Relaxed crystal structures

FeAl(BO3)2 (R-3), relaxed in r2SCAN+U:
{"group": "R-3", "cell": {"a": 4.551, "c": 14.162}, "sites": [["Fe", "3a", 0, 0, 0], ["Al", "3b", 0, 0, 0.5], ["B", "6c", 0, 0, 0.2462], ["O", "18f", 0.2952, -0.0141, 0.2468]]}

FeAsO4 (Cmmm), relaxed in r2SCAN+U:
{"group": "Cmmm", "cell": {"a": 6.571, "b": 6.219, "c": 2.895}, "sites": [["Fe", "2a", 0, 0, 0], ["As", "2c", 0.5, 0, 0.5], ["O", "4g", 0.3169, 0, 0], ["O", "4j", 0, 0.2114, 0.5]]}

FeSbO4 (Pbcn), relaxed in r2SCAN+U:
{"group": "Pbcn", "cell": {"a": 4.491, "b": 11.865, "c": 5}, "sites": [["Fe", "4c", 0, 0.1781, 0.25], ["Sb", "4c", 0, 0.4269, 0.25], ["O", "8d", 0.2329, 0.3085, 0.0832], ["O", "8d", 0.2398, 0.4464, 0.5813]]}
